Relaxed crystal structures

Mg32Rh31Si32P (Cm), relaxed in r2SCAN:
{"group": "Cm", "cell": {"a": 19.129, "b": 16.034, "c": 13.204, "beta": 133.24}, "sites": [["Mg", "2a", 0, 0, 0], ["Mg", "2a", 0.0009, 0, 0.4975], ["Mg", "2a", 0.0719, 0, 0.3189], ["Mg", "2a", 0.0757, 0, 0.8245], ["Mg", "2a", 0.4994, 0, 0.498], ["Mg", "2a", 0.5032, 0, 0.9953], ["Mg", "2a", 0.5694, 0, 0.8115], ["Mg", "2a", 0.5725, 0, 0.333], ["Mg", "4b", 0.0759, 0.2496, 0.8233], ["Mg", "4b", 0.0773, 0.252, 0.3247], ["Mg", "4b", 0.2481, 0.1246, 0.4887], ["Mg", "4b", 0.248, 0.373, 0.9849], ["Mg", "4b", 0.2509, 0.1234, 0.991], ["Mg", "4b", 0.254, 0.3728, 0.5026], ["Mg", "4b", 0.3231, 0.3764, 0.3118], ["Mg", "4b", 0.3247, 0.1244, 0.315], ["Mg", "4b", 0.325, 0.1238, 0.8164], ["Mg", "4b", 0.3252, 0.375, 0.8179], ["Mg", "4b", 0.4985, 0.2501, 0.9966], ["Mg", "4b", 0.4989, 0.2506, 0.4975], ["Rh", "2a", 0.1879, 0, 0.2593], ["Rh", "2a", 0.189, 0, 0.7616], ["Rh", "2a", 0.3823, 0, 0.7026], ["Rh", "2a", 0.3851, 0, 0.2081], ["Rh", "2a", 0.6881, 0, 0.7612], ["Rh", "2a", 0.8788, 0, 0.208], ["Rh", "2a", 0.8885, 0, 0.7152], ["Rh", "4b", 0.1331, 0.3718, 0.0434], ["Rh", "4b", 0.135, 0.1249, 0.5523], ["Rh", "4b", 0.1361, 0.1263, 0.0537], ["Rh", "4b", 0.1367, 0.3743, 0.554], ["Rh", "4b", 0.1889, 0.2497, 0.7602], ["Rh", "4b", 0.1895, 0.2529, 0.2588], ["Rh", "4b", 0.3869, 0.249, 0.7091], ["Rh", "4b", 0.3883, 0.2489, 0.2088], ["Rh", "4b", 0.4368, 0.125, 0.6025], ["Rh", "4b", 0.4381, 0.3752, 0.1069], ["Rh", "4b", 0.4385, 0.3732, 0.6058], ["Rh", "4b", 0.4432, 0.1237, 0.1092], ["Si", "2a", 0.2234, 0, 0.1155], ["Si", "2a", 0.2226, 0, 0.6144], ["Si", "2a", 0.3474, 0, 0.4887], ["Si", "2a", 0.3518, 0, 0.9935], ["Si", "2a", 0.7128, 0, 0.0974], ["Si", "2a", 0.7259, 0, 0.6207], ["Si", "2a", 0.8488, 0, 0.9939], ["Si", "2a", 0.8606, 0, 0.5096], ["Si", "4b", 0.0985, 0.3742, 0.6943], ["Si", "4b", 0.1002, 0.1251, 0.698], ["Si", "4b", 0.0997, 0.1259, 0.1967], ["Si", "4b", 0.102, 0.3773, 0.1922], ["Si", "4b", 0.2262, 0.2491, 0.6191], ["Si", "4b", 0.2282, 0.2494, 0.1179], ["Si", "4b", 0.348, 0.2497, 0.4901], ["Si", "4b", 0.3503, 0.2484, 0.9923], ["Si", "4b", 0.4729, 0.1236, 0.8179], ["Si", "4b", 0.4749, 0.3747, 0.3216], ["Si", "4b", 0.4757, 0.1249, 0.3232], ["Si", "4b", 0.4762, 0.3744, 0.8237], ["P", "2a", 0.6973, 0, 0.3165]]}

Mg32Rh31BeSi32 (Cm), no spin, relaxed in r2SCAN:
{"group": "Cm", "cell": {"a": 19.198, "b": 16.029, "c": 13.134, "beta": 133.42}, "sites": [["Mg", "2a", 0, 0, 0], ["Mg", "2a", -0.0005, 0, 0.5012], ["Mg", "2a", 0.0763, 0, 0.3274], ["Mg", "2a", 0.0743, 0, 0.8259], ["Mg", "2a", 0.499, 0, 0.5016], ["Mg", "2a", 0.4983, 0, 1.0019], ["Mg", "2a", 0.576, 0, 0.8279], ["Mg", "2a", 0.5746, 0, 0.3244], ["Mg", "4b", 0.0744, 0.2496, 0.8255], ["Mg", "4b", 0.0757, 0.2513, 0.3277], ["Mg", "4b", 0.2496, 0.1254, 0.4937], ["Mg", "4b", 0.2502, 0.3738, 0.9928], ["Mg", "4b", 0.2487, 0.1261, 0.9932], ["Mg", "4b", 0.2517, 0.3716, 0.4981], ["Mg", "4b", 0.3282, 0.3745, 0.3195], ["Mg", "4b", 0.3247, 0.1251, 0.3188], ["Mg", "4b", 0.3259, 0.1249, 0.8196], ["Mg", "4b", 0.3254, 0.3754, 0.8191], ["Mg", "4b", 0.5003, 0.2495, 1.0023], ["Mg", "4b", 0.5002, 0.2497, 0.5017], ["Rh", "2a", 0.1878, 0, 0.263], ["Rh", "2a", 0.1875, 0, 0.7635], ["Rh", "2a", 0.3857, 0, 0.7115], ["Rh", "2a", 0.3846, 0, 0.2114], ["Rh", "2a", 0.6884, 0, 0.7634], ["Rh", "2a", 0.8886, 0, 0.2132], ["Rh", "2a", 0.8834, 0, 0.7057], ["Rh", "4b", 0.14, 0.3799, 0.0648], ["Rh", "4b", 0.1369, 0.1253, 0.5576], ["Rh", "4b", 0.1357, 0.1263, 0.0559], ["Rh", "4b", 0.1361, 0.3749, 0.5558], ["Rh", "4b", 0.1891, 0.2504, 0.765], ["Rh", "4b", 0.19, 0.2517, 0.2663], ["Rh", "4b", 0.3877, 0.2484, 0.714], ["Rh", "4b", 0.3871, 0.2497, 0.2126], ["Rh", "4b", 0.4397, 0.1238, 0.6109], ["Rh", "4b", 0.4393, 0.3749, 0.109], ["Rh", "4b", 0.4369, 0.3756, 0.6054], ["Rh", "4b", 0.4375, 0.1238, 0.1083], ["Si", "2a", 0.2235, 0, 0.1194], ["Si", "2a", 0.2252, 0, 0.6211], ["Si", "2a", 0.3481, 0, 0.4937], ["Si", "2a", 0.3473, 0, 0.9938], ["Si", "2a", 0.7296, 0, 0.1194], ["Si", "2a", 0.7239, 0, 0.6175], ["Si", "2a", 0.8497, 0, 0.9943], ["Si", "2a", 0.8466, 0, 0.4874], ["Si", "4b", 0.0997, 0.3749, 0.6998], ["Si", "4b", 0.099, 0.1257, 0.6995], ["Si", "4b", 0.1002, 0.126, 0.2004], ["Si", "4b", 0.0982, 0.3753, 0.2003], ["Si", "4b", 0.2266, 0.25, 0.6228], ["Si", "4b", 0.2254, 0.2519, 0.1215], ["Si", "4b", 0.3514, 0.249, 0.4971], ["Si", "4b", 0.3504, 0.2497, 0.9957], ["Si", "4b", 0.4773, 0.1235, 0.8293], ["Si", "4b", 0.4771, 0.3745, 0.3262], ["Si", "4b", 0.4747, 0.1242, 0.3256], ["Si", "4b", 0.4743, 0.3752, 0.8235], ["Be", "2a", 0.6862, 0, 0.2513]]}
